Relaxed point defects in Zr4GaC3 (P63/mmc)

Each is one defect in a periodic cell, named by the atoms that it adds and removes. Nearby atoms may have rearranged, and its site needn't be the most stable one. Unless it was free, the lattice is the bulk crystal's, which may come from another functional.

Sb in place of one Ga atom (C42Ga13SbZr56), relaxed in r2SCAN:
112
Lattice="-8.3695 -2.8993 0 6.6956 -5.7986 0 0 0 24.8342" pbc="T T T"
Zr -1.674 -6.765 1.317
Zr 1.673 -6.764 1.298
Zr -6.697 -3.863 1.296
Zr -3.348 -3.866 1.298
Zr -0.002 -3.868 1.296
Zr 3.351 -3.866 1.296
Zr -1.673 -0.966 1.298
C -0.01 -7.725 2.785
C -5.021 -4.828 2.755
C -1.674 -4.844 2.785
C 1.677 -4.834 2.755
C 5.032 -4.826 2.785
C -3.348 -1.933 2.751
C -0.003 -1.935 2.755
Zr -3.376 -5.783 3.942
Zr 0.028 -5.782 3.942
Zr 3.349 -5.804 3.92
Zr -5.018 -2.896 3.92
Zr -1.679 -2.898 3.92
Zr 1.674 -2.899 3.904
Zr 0.001 -0.033 3.942
Sb -1.674 -6.765 6.209
Ga 1.821 -6.81 6.209
Ga -6.538 -4.005 6.209
Ga 3.148 -3.933 6.209
Ga -3.382 -3.716 6.209
Ga 0.041 -3.659 6.209
Ga -1.786 -1.071 6.209
Zr -3.376 -5.783 8.476
Zr 0.028 -5.782 8.476
Zr 3.349 -5.804 8.497
Zr -5.018 -2.896 8.497
Zr -1.679 -2.898 8.497
Zr 1.674 -2.899 8.513
Zr 0.001 -0.033 8.476
C -0.01 -7.725 9.632
C -1.674 -4.844 9.632
C 5.032 -4.826 9.632
C -5.021 -4.828 9.663
C 1.677 -4.834 9.663
C -3.348 -1.933 9.666
C -0.003 -1.935 9.663
Zr -1.674 -6.765 11.1
Zr 1.673 -6.764 11.119
Zr -6.697 -3.863 11.121
Zr -3.348 -3.866 11.119
Zr -0.002 -3.868 11.121
Zr 3.351 -3.866 11.121
Zr -1.673 -0.966 11.119
C -1.674 -8.696 12.426
C -3.346 -5.8 12.426
C -0.002 -5.799 12.426
C 3.348 -5.798 12.428
C -5.022 -2.9 12.428
C -1.673 -2.9 12.428
C 1.674 -2.899 12.427
Zr -0.001 -7.731 13.735
Zr -5.021 -4.832 13.738
Zr -1.674 -4.833 13.735
Zr 1.674 -4.832 13.738
Zr 5.023 -4.832 13.735
Zr -3.348 -1.933 13.739
Zr 0 -1.933 13.738
C -1.674 -6.765 15.202
C 1.673 -6.765 15.204
C -6.696 -3.866 15.205
C -3.347 -3.866 15.204
C 0 -3.866 15.205
C 3.348 -3.865 15.205
C -1.674 -0.966 15.204
Zr -3.347 -5.798 16.367
Zr 0 -5.799 16.367
Zr 3.348 -5.798 16.368
Zr -5.022 -2.899 16.368
Zr -1.674 -2.9 16.368
Zr 1.674 -2.899 16.369
Zr 0 0 16.367
Ga -0.006 -7.73 18.626
Ga -5.017 -4.833 18.626
Ga -1.672 -4.838 18.626
Ga 1.671 -4.835 18.626
Ga 5.026 -4.827 18.626
Ga -3.348 -1.933 18.626
Ga -0.001 -1.929 18.626
Zr -3.347 -5.798 20.884
Zr 0 -5.799 20.884
Zr 3.348 -5.798 20.883
Zr -5.022 -2.899 20.883
Zr -1.674 -2.9 20.883
Zr 1.674 -2.899 20.882
Zr 0 0 20.884
C -1.674 -6.765 22.049
C 1.673 -6.765 22.047
C -6.696 -3.866 22.046
C -3.347 -3.866 22.047
C 0 -3.866 22.046
C 3.348 -3.865 22.046
C -1.674 -0.966 22.047
Zr -0.001 -7.731 23.516
Zr -5.021 -4.832 23.513
Zr -1.674 -4.833 23.516
Zr 1.674 -4.832 23.513
Zr 5.023 -4.832 23.516
Zr -3.348 -1.933 23.513
Zr 0 -1.933 23.513
C -1.674 -8.696 24.825
C -3.346 -5.8 24.825
C -0.002 -5.799 24.825
C 3.348 -5.798 24.823
C -5.022 -2.9 24.823
C -1.673 -2.9 24.823
C 1.674 -2.899 24.825

Sb in place of one C atom (C41Ga14SbZr56), relaxed in r2SCAN:
112
Lattice="-8.3695 -2.8993 0 6.6956 -5.7986 0 0 0 24.8342" pbc="T T T"
C -1.673 -8.693 0.011
C -3.344 -5.801 0.011
C -0.004 -5.8 0.011
C 3.352 -5.799 0.014
C -5.023 -2.895 0.014
C -1.677 -2.902 0.014
C 1.674 -2.899 0.022
Zr -1.674 -6.765 1.315
Zr 1.672 -6.765 1.324
Zr -6.694 -3.865 1.323
Zr -3.347 -3.867 1.324
Zr -0.002 -3.865 1.323
Zr 3.348 -3.868 1.323
Zr -1.673 -0.965 1.324
C 0.001 -7.732 2.783
C -5.022 -4.832 2.786
C -1.674 -4.831 2.783
C 1.674 -4.832 2.786
C 5.02 -4.833 2.783
C -3.348 -1.933 2.79
C 0 -1.933 2.786
Zr -1.674 -8.696 3.944
Zr -3.347 -5.8 3.944
Zr -0.002 -5.799 3.944
Zr 1.674 -2.899 3.949
Zr 3.348 -5.798 3.95
Zr -5.022 -2.9 3.95
Zr -1.673 -2.899 3.95
Ga -1.674 -6.765 6.193
Ga 1.651 -6.758 6.193
Ga -6.707 -3.858 6.191
Ga -3.342 -3.89 6.193
Ga -0.001 -3.879 6.191
Ga 3.36 -3.86 6.191
Ga -1.656 -0.95 6.193
Zr -1.672 -8.695 8.441
Zr -3.346 -5.802 8.441
Zr -0.004 -5.798 8.441
Zr 3.349 -5.798 8.429
Zr -5.023 -2.899 8.429
Zr -1.674 -2.9 8.429
Zr 1.674 -2.899 8.425
C -0.001 -7.731 9.603
C -5.022 -4.831 9.6
C -1.673 -4.833 9.603
C 1.675 -4.832 9.6
C 5.022 -4.831 9.603
C -3.348 -1.933 9.595
C -0.001 -1.934 9.6
Zr 1.676 -6.76 11.05
Zr -3.353 -3.867 11.05
Zr -1.67 -0.971 11.05
Zr -1.674 -6.765 11.074
Zr -6.696 -3.876 11.054
Zr 0.009 -3.861 11.054
Zr 3.339 -3.86 11.054
C -3.352 -5.799 12.38
C 0.002 -5.795 12.38
C 3.337 -5.806 12.366
C -5.01 -2.905 12.366
C -1.675 -2.886 12.366
C 1.674 -2.899 12.374
C 0.002 -0.004 12.38
Zr 0.086 -7.784 13.633
Zr 4.933 -4.881 13.633
Zr -1.671 -4.731 13.633
Zr -5.022 -4.838 13.702
Zr 1.669 -4.829 13.702
Zr -3.348 -1.933 13.697
Zr 0.005 -1.93 13.702
C 1.707 -6.72 15.198
C -6.697 -3.874 15.152
C -3.403 -3.859 15.198
C 0.008 -3.863 15.152
C 3.341 -3.86 15.152
C -1.652 -1.017 15.198
Sb -1.674 -6.765 15.448
Zr 3.419 -5.799 16.315
Zr -1.71 -2.961 16.315
Zr 1.674 -2.899 16.259
Zr -5.057 -2.837 16.315
Zr -3.68 -5.639 16.658
Zr 0.304 -5.591 16.658
Zr 0.028 -0.368 16.658
Ga -3.348 -1.933 18.615
Ga 0.221 -7.709 18.684
Ga 4.93 -5.035 18.684
Ga -1.804 -4.652 18.684
Ga -5.55 -4.544 18.651
Ga 2.188 -4.519 18.651
Ga 0.014 -2.534 18.651
Zr -3.372 -5.806 20.857
Zr 0.005 -5.774 20.857
Zr 0.019 -0.017 20.857
Zr 3.341 -5.808 20.951
Zr -5.011 -2.9 20.951
Zr -1.679 -2.889 20.951
Zr 1.674 -2.899 20.993
C -1.674 -6.765 21.999
C 1.656 -6.757 22.077
C -6.699 -3.857 22.1
C -3.346 -3.885 22.077
C -0.006 -3.872 22.1
C 3.357 -3.867 22.1
C -1.658 -0.955 22.077
Zr -0.006 -7.726 23.525
Zr -1.675 -4.84 23.525
Zr 5.029 -4.83 23.525
Zr -5.014 -4.835 23.55
Zr 1.667 -4.837 23.55
Zr -3.348 -1.933 23.558
Zr -0.001 -1.925 23.55

P in place of one Zr atom (C42Ga14PZr55), relaxed in r2SCAN:
112
Lattice="-8.3695 -2.8993 0 6.6956 -5.7986 0 0 0 24.8342" pbc="T T T"
Zr -1.677 -6.763 1.286
Zr 1.679 -6.764 1.28
Zr -6.693 -3.864 1.286
Zr -3.348 -3.866 1.303
Zr -0.001 -3.87 1.28
Zr 3.344 -3.862 1.28
Zr -1.674 -0.97 1.286
C -0.106 -7.797 2.803
C 5.131 -4.891 2.803
C -5.021 -4.829 2.765
C -1.677 -4.833 2.765
C 1.674 -4.832 2.769
C -3.346 -1.935 2.765
C -0.004 -1.809 2.803
P 0 0 3.435
Zr -3.34 -5.797 3.947
Zr -0.005 -5.805 3.928
Zr 3.356 -5.8 3.928
Zr -5.024 -2.907 3.947
Zr -1.68 -2.893 3.947
Zr 1.671 -2.891 3.928
Ga 1.646 -6.651 6.221
Ga -3.348 -3.866 6.223
Ga 0.113 -3.898 6.221
Ga 3.263 -3.947 6.221
Ga -1.673 -6.034 6.253
Ga -6.063 -4.232 6.253
Ga -2.307 -1.331 6.253
Zr 0 0 8.431
Zr -3.377 -5.782 8.492
Zr 0.004 -5.784 8.52
Zr 3.333 -5.802 8.52
Zr -4.993 -2.882 8.492
Zr -1.674 -2.933 8.492
Zr 1.684 -2.91 8.52
C -0.023 -7.75 9.622
C 5.049 -4.843 9.622
C -0.004 -1.904 9.622
C -5.025 -4.824 9.695
C -1.68 -4.839 9.695
C 1.674 -4.832 9.697
C -3.339 -1.935 9.695
Zr -1.679 -6.767 11.113
Zr 1.678 -6.767 11.132
Zr -6.695 -3.86 11.113
Zr -3.348 -3.866 11.124
Zr -0.004 -3.869 11.132
Zr 3.347 -3.861 11.132
Zr -1.669 -0.97 11.113
C -3.346 -5.803 12.44
C -0.001 -5.801 12.435
C 3.35 -5.798 12.435
C -5.026 -2.899 12.44
C -1.671 -2.895 12.44
C 1.672 -2.898 12.435
C 0 0 12.433
Zr -0.002 -7.73 13.74
Zr -5.02 -4.831 13.745
Zr -1.676 -4.832 13.745
Zr 1.674 -4.832 13.745
Zr 5.021 -4.835 13.74
Zr -3.347 -1.935 13.745
Zr 0.003 -1.932 13.74
C -1.672 -6.765 15.211
C 1.675 -6.765 15.212
C -6.697 -3.867 15.211
C -3.348 -3.866 15.207
C 0 -3.866 15.212
C 3.347 -3.865 15.212
C -1.675 -0.965 15.211
Zr -3.347 -5.799 16.372
Zr -0.001 -5.798 16.374
Zr 3.348 -5.799 16.374
Zr -5.022 -2.899 16.372
Zr -1.674 -2.899 16.372
Zr 1.675 -2.899 16.374
Zr 0 0 16.369
Ga 0.001 -7.737 18.628
Ga -5.015 -4.831 18.626
Ga -1.678 -4.827 18.626
Ga 1.674 -4.832 18.629
Ga 5.026 -4.829 18.628
Ga -3.35 -1.939 18.626
Ga -0.005 -1.931 18.628
Zr -3.349 -5.798 20.879
Zr -0.003 -5.798 20.877
Zr 3.349 -5.802 20.877
Zr -5.02 -2.899 20.879
Zr -1.674 -2.901 20.879
Zr 1.676 -2.897 20.877
Zr 0 0 20.882
C -1.673 -6.766 22.048
C 1.673 -6.765 22.043
C -6.697 -3.866 22.048
C -3.348 -3.866 22.047
C 0.001 -3.865 22.043
C 3.348 -3.867 22.043
C -1.674 -0.965 22.048
Zr 0 -7.728 23.501
Zr -5.019 -4.829 23.505
Zr -1.678 -4.831 23.505
Zr 1.674 -4.832 23.501
Zr 5.019 -4.834 23.501
Zr -3.347 -1.937 23.505
Zr 0.003 -1.934 23.501
C -3.35 -5.798 24.821
C 0.003 -5.785 24.826
C 3.334 -5.803 24.826
C -5.02 -2.897 24.821
C -1.673 -2.901 24.821
C 1.684 -2.909 24.826
C 0 0 24.819

P in place of one Ga atom (C42Ga13PZr56), relaxed in r2SCAN:
112
Lattice="-8.3695 -2.8993 0 6.6956 -5.7986 0 0 0 24.8342" pbc="T T T"
C -1.67 -8.693 0.035
C -3.343 -5.801 0.035
C -0.002 -5.797 0.035
C 3.349 -5.795 0.028
C -5.021 -2.9 0.028
C -1.669 -2.898 0.028
C 1.676 -2.898 0.032
Zr 1.668 -6.76 1.342
Zr -6.698 -3.858 1.342
Zr -3.345 -3.873 1.342
Zr -0.001 -3.872 1.342
Zr 3.358 -3.864 1.343
Zr -1.664 -0.96 1.342
Zr -1.672 -6.764 1.381
C -5.003 -4.836 2.8
C 1.663 -4.842 2.8
C -3.346 -1.931 2.773
C -0.001 -1.914 2.8
C -0.018 -7.718 2.855
C -1.672 -4.855 2.855
C 5.045 -4.819 2.856
Zr 3.341 -5.804 3.948
Zr -5.008 -2.902 3.947
Zr -1.673 -2.886 3.947
Zr 1.676 -2.898 3.923
Zr -3.349 -5.797 4.061
Zr 0.004 -5.794 4.061
Zr -8.365 -2.901 4.061
Ga 1.879 -6.857 6.209
P -1.67 -6.762 6.208
Ga -6.455 -4.058 6.209
Ga 3.062 -3.974 6.209
Ga -3.367 -3.642 6.209
Ga 0.05 -3.559 6.209
Ga -1.853 -1.096 6.209
Zr -3.349 -5.797 8.357
Zr 0.004 -5.794 8.358
Zr -8.365 -2.902 8.357
Zr 3.341 -5.805 8.47
Zr -5.009 -2.902 8.471
Zr -1.673 -2.887 8.472
Zr 1.676 -2.898 8.496
C -0.018 -7.718 9.564
C -1.672 -4.855 9.564
C -5.003 -4.837 9.618
C 1.663 -4.843 9.618
C 5.045 -4.819 9.563
C -3.346 -1.932 9.646
C -0.001 -1.915 9.619
Zr -1.672 -6.764 11.038
Zr 1.668 -6.76 11.076
Zr -6.698 -3.858 11.076
Zr -3.345 -3.874 11.077
Zr -0.001 -3.872 11.077
Zr 3.358 -3.864 11.076
Zr -1.665 -0.96 11.076
C -1.67 -8.693 12.384
C -3.344 -5.801 12.384
C -0.002 -5.798 12.384
C 3.349 -5.796 12.391
C -5.021 -2.9 12.391
C -1.67 -2.899 12.391
C 1.676 -2.898 12.387
Zr 0.001 -7.729 13.701
Zr -5.02 -4.832 13.705
Zr -1.672 -4.833 13.701
Zr 1.676 -4.831 13.705
Zr 5.026 -4.83 13.701
Zr -3.346 -1.932 13.705
Zr 0.003 -1.932 13.705
C -1.672 -6.764 15.173
C 1.676 -6.764 15.177
C -6.694 -3.865 15.178
C -3.346 -3.865 15.177
C 0.003 -3.865 15.178
C 3.35 -3.864 15.178
C -1.672 -0.965 15.177
Zr -1.672 -8.696 16.344
Zr -3.345 -5.798 16.344
Zr 0.002 -5.798 16.344
Zr 3.351 -5.797 16.346
Zr -5.02 -2.898 16.346
Zr -1.672 -2.899 16.346
Zr 1.676 -2.898 16.347
Ga -0.006 -7.729 18.626
Ga -5.013 -4.832 18.626
Ga -1.669 -4.84 18.626
Ga 1.672 -4.836 18.626
Ga 5.029 -4.824 18.626
Ga -3.345 -1.932 18.626
Ga -0.001 -1.925 18.626
Zr -1.672 -8.696 20.909
Zr -3.345 -5.797 20.909
Zr 0.002 -5.798 20.909
Zr 3.351 -5.797 20.907
Zr -5.02 -2.897 20.907
Zr -1.672 -2.899 20.907
Zr 1.676 -2.898 20.906
C -1.672 -6.764 22.08
C 1.676 -6.764 22.076
C -6.694 -3.864 22.075
C -3.345 -3.865 22.076
C 0.003 -3.865 22.075
C 3.35 -3.864 22.075
C -1.671 -0.965 22.076
Zr -5.02 -4.831 23.548
Zr 1.676 -4.83 23.548
Zr -3.345 -1.931 23.548
Zr 0.003 -1.931 23.548
Zr 0.001 -7.729 23.552
Zr -1.672 -4.833 23.552
Zr 5.026 -4.83 23.552

P in place of one C atom (C41Ga14PZr56), relaxed in r2SCAN:
112
Lattice="-8.3695 -2.8993 0 6.6956 -5.7986 0 0 0 24.8342" pbc="T T T"
C -1.674 -8.696 0.005
C -3.347 -5.799 0.005
C -0.001 -5.799 0.005
C 3.35 -5.798 0.007
C -5.023 -2.898 0.007
C -1.675 -2.901 0.007
C 1.674 -2.899 0.01
Zr -1.674 -6.765 1.315
Zr 1.673 -6.765 1.318
Zr -6.695 -3.865 1.318
Zr -3.347 -3.867 1.318
Zr -0.001 -3.865 1.318
Zr 3.348 -3.867 1.318
Zr -1.674 -0.965 1.318
C 0.001 -7.732 2.781
C -5.022 -4.832 2.784
C -1.674 -4.831 2.781
C 1.674 -4.832 2.784
C 5.021 -4.833 2.781
C -3.348 -1.933 2.785
C 0 -1.933 2.784
Zr -1.674 -8.697 3.946
Zr -3.347 -5.799 3.946
Zr -0.001 -5.799 3.946
Zr 3.348 -5.798 3.949
Zr -5.022 -2.9 3.949
Zr -1.674 -2.899 3.949
Zr 1.674 -2.899 3.949
Ga -1.674 -6.765 6.201
Ga 1.662 -6.762 6.201
Ga -6.702 -3.858 6.2
Ga -3.344 -3.877 6.201
Ga -0.004 -3.875 6.2
Ga 3.358 -3.864 6.2
Ga -1.666 -0.958 6.201
Zr 1.674 -2.899 8.449
Zr -1.673 -8.696 8.457
Zr -3.346 -5.8 8.457
Zr -0.002 -5.799 8.457
Zr 3.348 -5.798 8.451
Zr -5.022 -2.899 8.451
Zr -1.674 -2.9 8.451
C -0.001 -7.732 9.62
C -5.023 -4.831 9.617
C -1.673 -4.833 9.62
C 1.675 -4.831 9.617
C 5.022 -4.831 9.62
C -3.348 -1.933 9.615
C 0 -1.935 9.617
Zr -1.674 -6.765 11.094
Zr 1.674 -6.761 11.081
Zr -6.697 -3.87 11.082
Zr -3.351 -3.868 11.081
Zr 0.004 -3.864 11.082
Zr 3.344 -3.863 11.082
Zr -1.671 -0.968 11.081
C -3.354 -5.796 12.394
C 0.005 -5.795 12.394
C 3.339 -5.803 12.389
C -5.013 -2.905 12.389
C -1.673 -2.889 12.389
C 1.674 -2.899 12.397
C 0.001 -0.007 12.394
Zr 0.055 -7.764 13.685
Zr 4.966 -4.863 13.685
Zr -5.025 -4.835 13.718
Zr -1.673 -4.768 13.685
Zr 1.673 -4.828 13.718
Zr -3.348 -1.933 13.716
Zr 0.004 -1.934 13.718
C 1.691 -6.75 15.193
C -6.695 -3.874 15.184
C -3.369 -3.859 15.193
C 0.007 -3.861 15.184
C 3.34 -3.862 15.184
C -1.669 -0.989 15.193
P -1.674 -6.765 15.261
Zr 3.372 -5.803 16.346
Zr -5.03 -2.876 16.346
Zr -1.69 -2.918 16.346
Zr 1.674 -2.899 16.336
Zr -3.5 -5.717 16.494
Zr 0.147 -5.708 16.494
Zr 0.005 -0.172 16.494
Ga 0.102 -7.768 18.647
Ga 4.939 -4.902 18.647
Ga -1.693 -4.725 18.647
Ga -3.348 -1.933 18.623
Ga -5.185 -4.737 18.656
Ga 1.838 -4.738 18.656
Ga -0.001 -2.122 18.656
Zr -3.356 -5.799 20.871
Zr 0.004 -5.791 20.871
Zr 3.345 -5.804 20.922
Zr -5.016 -2.899 20.922
Zr -1.677 -2.894 20.922
Zr 1.674 -2.899 20.933
Zr 0.004 -0.007 20.871
C -1.674 -6.765 22.028
C 1.666 -6.76 22.067
C -6.699 -3.861 22.071
C -3.348 -3.875 22.067
C -0.003 -3.871 22.071
C 3.354 -3.865 22.071
C -1.666 -0.962 22.067
Zr -0.004 -7.729 23.524
Zr -5.018 -4.834 23.535
Zr -1.674 -4.836 23.524
Zr 1.67 -4.834 23.535
Zr 5.025 -4.83 23.524
Zr -3.348 -1.933 23.541
Zr 0 -1.929 23.535

Rh in place of one Zr atom (C42Ga14RhZr55), relaxed in r2SCAN:
112
Lattice="-8.3695 -2.8993 0 6.6956 -5.7986 0 0 0 24.8342" pbc="T T T"
C -3.342 -5.792 0.028
C 0.002 -5.788 0.026
C 3.344 -5.802 0.026
C -8.366 -2.898 0.045
C -5.016 -2.903 0.028
C -1.677 -2.897 0.028
C 1.685 -2.901 0.026
Zr -3.345 -3.864 1.348
Zr -1.67 -6.785 1.366
Zr 1.659 -6.772 1.352
Zr -6.712 -3.854 1.366
Zr 3.368 -3.875 1.352
Zr 0.004 -3.843 1.352
Zr -1.652 -0.953 1.366
C 0.024 -7.714 2.765
C -5.024 -4.826 2.831
C -1.672 -4.838 2.83
C 1.677 -4.83 2.833
C 5.001 -4.82 2.765
C 0.006 -1.957 2.765
C -3.338 -1.929 2.83
Rh -8.367 -2.898 3.878
Zr -3.325 -5.827 3.986
Zr -0.008 -5.825 3.981
Zr 3.381 -5.792 3.981
Zr -5.054 -2.9 3.986
Zr -1.655 -2.866 3.986
Zr 1.658 -2.874 3.981
Ga -1.636 -7.06 6.137
Ga -6.968 -3.747 6.137
Ga -1.432 -0.787 6.136
Ga 1.652 -6.772 6.209
Ga -3.345 -3.865 6.201
Ga 3.369 -3.881 6.209
Ga 0.006 -3.839 6.209
Zr -3.34 -5.81 8.426
Zr 0.001 -5.803 8.426
Zr 3.354 -5.796 8.426
Zr -5.034 -2.897 8.426
Zr -1.665 -2.887 8.426
Zr 1.671 -2.895 8.426
Zr -8.368 -2.898 8.53
C 0.013 -7.722 9.632
C -5.014 -4.837 9.59
C -1.671 -4.823 9.59
C 1.675 -4.831 9.593
C 5.01 -4.826 9.632
C -3.354 -1.935 9.589
C 0.003 -1.946 9.632
Zr -1.671 -6.756 11.091
Zr 1.676 -6.764 11.075
Zr -6.688 -3.871 11.091
Zr -3.347 -3.865 11.07
Zr 0.001 -3.865 11.076
Zr 3.349 -3.865 11.075
Zr -1.68 -0.968 11.091
C -3.347 -5.795 12.396
C 0.002 -5.797 12.398
C 3.348 -5.798 12.398
C -8.368 -2.898 12.402
C -5.018 -2.899 12.395
C -1.674 -2.9 12.395
C 1.675 -2.899 12.398
Zr 0.003 -7.731 13.713
Zr -5.019 -4.832 13.71
Zr -1.673 -4.83 13.71
Zr 1.675 -4.831 13.71
Zr 5.023 -4.83 13.713
Zr -3.348 -1.933 13.71
Zr 0 -1.933 13.713
C -1.673 -6.764 15.187
C 1.675 -6.764 15.186
C -6.694 -3.864 15.187
C -3.346 -3.865 15.185
C 0.002 -3.865 15.186
C 3.349 -3.865 15.186
C -1.672 -0.966 15.187
Zr -3.346 -5.797 16.353
Zr 0.002 -5.797 16.352
Zr 3.349 -5.798 16.352
Zr -8.368 -2.899 16.354
Zr -5.02 -2.899 16.353
Zr -1.673 -2.898 16.353
Zr 1.676 -2.899 16.352
Ga 0.004 -7.726 18.63
Ga -5.02 -4.827 18.629
Ga -1.675 -4.833 18.629
Ga 1.676 -4.831 18.629
Ga 5.019 -4.831 18.63
Ga -3.343 -1.933 18.629
Ga 0.005 -1.936 18.631
Zr -3.347 -5.798 20.903
Zr 0.002 -5.797 20.9
Zr 3.351 -5.798 20.9
Zr -8.367 -2.898 20.902
Zr -5.019 -2.895 20.903
Zr -1.669 -2.899 20.903
Zr 1.678 -2.897 20.901
C -1.672 -6.762 22.08
C 1.674 -6.763 22.077
C -6.69 -3.864 22.08
C -3.345 -3.864 22.069
C 0.005 -3.862 22.077
C 3.352 -3.867 22.077
C -1.671 -0.967 22.08
Zr 0.001 -7.73 23.541
Zr 1.677 -4.83 23.547
Zr 5.027 -4.832 23.541
Zr 0.004 -1.929 23.541
Zr -5.026 -4.828 23.553
Zr -1.67 -4.838 23.553
Zr -3.339 -1.926 23.553

Rh in place of one Ga atom (C42Ga13RhZr56, net moment 0.7 μB), relaxed in r2SCAN:
112
Lattice="-8.3695 -2.8993 0 6.6956 -5.7986 0 0 0 24.8342" pbc="T T T"
C -3.348 -5.796 0.003
C 0.005 -5.796 0.003
C 3.349 -5.798 0.008
C -5.018 -2.899 0.008
C -1.672 -2.897 0.008
C 1.676 -2.898 0.005
C 0.002 -0.001 0.003
Zr -1.672 -6.764 1.288
Zr 1.678 -6.768 1.316
Zr -6.688 -3.872 1.323
Zr -3.343 -3.861 1.316
Zr 0.006 -3.856 1.323
Zr 3.341 -3.866 1.323
Zr -1.676 -0.965 1.316
C 0.019 -7.739 2.76
C -5.029 -4.844 2.807
C -1.672 -4.812 2.76
C 1.669 -4.816 2.806
C 5.008 -4.841 2.76
C -3.346 -1.932 2.814
C 0.019 -1.933 2.806
Zr -1.673 -8.662 3.917
Zr -3.315 -5.813 3.918
Zr -0.027 -5.816 3.917
Zr 3.331 -5.798 3.973
Zr -5.009 -2.914 3.974
Zr -1.663 -2.881 3.974
Zr 1.676 -2.898 4.011
Rh -1.67 -6.762 6.21
Ga 1.376 -6.805 6.209
Ga -3.159 -4.102 6.209
Ga -0.227 -4.144 6.209
Ga 3.707 -3.925 6.209
Ga -6.821 -3.527 6.209
Ga -1.559 -0.683 6.209
Zr 3.331 -5.798 8.445
Zr -5.009 -2.914 8.445
Zr -1.663 -2.881 8.445
Zr 1.676 -2.898 8.408
Zr -1.673 -8.662 8.501
Zr -3.315 -5.813 8.501
Zr -0.027 -5.816 8.502
C -5.029 -4.844 9.612
C 1.669 -4.816 9.613
C -3.346 -1.932 9.605
C 0.019 -1.933 9.612
C 0.019 -7.739 9.659
C -1.672 -4.812 9.659
C 5.008 -4.841 9.659
Zr -1.672 -6.764 11.131
Zr 1.678 -6.768 11.102
Zr -6.688 -3.872 11.096
Zr -3.343 -3.861 11.102
Zr 0.006 -3.856 11.096
Zr 3.341 -3.866 11.096
Zr -1.676 -0.965 11.102
C -3.348 -5.796 12.416
C 0.004 -5.796 12.416
C 3.349 -5.798 12.411
C -5.018 -2.899 12.411
C -1.672 -2.897 12.411
C 1.676 -2.898 12.414
C 0.002 -0.001 12.416
Zr 0.004 -7.732 13.731
Zr -5.019 -4.831 13.728
Zr -1.671 -4.829 13.731
Zr 1.676 -4.831 13.728
Zr 5.022 -4.831 13.731
Zr -3.346 -1.932 13.729
Zr 0.002 -1.931 13.728
C -1.672 -6.764 15.196
C 1.677 -6.764 15.194
C -6.693 -3.864 15.195
C -3.346 -3.864 15.194
C 0.002 -3.864 15.195
C 3.35 -3.865 15.195
C -1.673 -0.966 15.194
Zr -3.346 -5.797 16.361
Zr 0.002 -5.797 16.361
Zr 3.35 -5.797 16.363
Zr -8.367 -2.898 16.361
Zr -5.02 -2.898 16.362
Zr -1.672 -2.898 16.362
Zr 1.676 -2.898 16.362
Ga 0.002 -7.73 18.626
Ga -5.019 -4.828 18.626
Ga -1.672 -4.831 18.626
Ga 1.678 -4.833 18.626
Ga 5.024 -4.831 18.626
Ga -3.346 -1.932 18.626
Ga -0.001 -1.932 18.626
Zr -3.346 -5.797 20.891
Zr 0.002 -5.797 20.891
Zr 3.35 -5.797 20.89
Zr -8.367 -2.898 20.891
Zr -5.019 -2.898 20.89
Zr -1.672 -2.898 20.89
Zr 1.676 -2.898 20.891
C -1.672 -6.764 22.057
C 1.677 -6.764 22.058
C -6.693 -3.864 22.058
C -3.346 -3.864 22.058
C 0.002 -3.864 22.058
C 3.35 -3.865 22.058
C -1.672 -0.966 22.058
Zr 0.004 -7.732 23.522
Zr -5.019 -4.831 23.525
Zr -1.671 -4.829 23.522
Zr 1.676 -4.831 23.525
Zr 5.022 -4.831 23.522
Zr -3.346 -1.932 23.523
Zr 0.002 -1.931 23.525
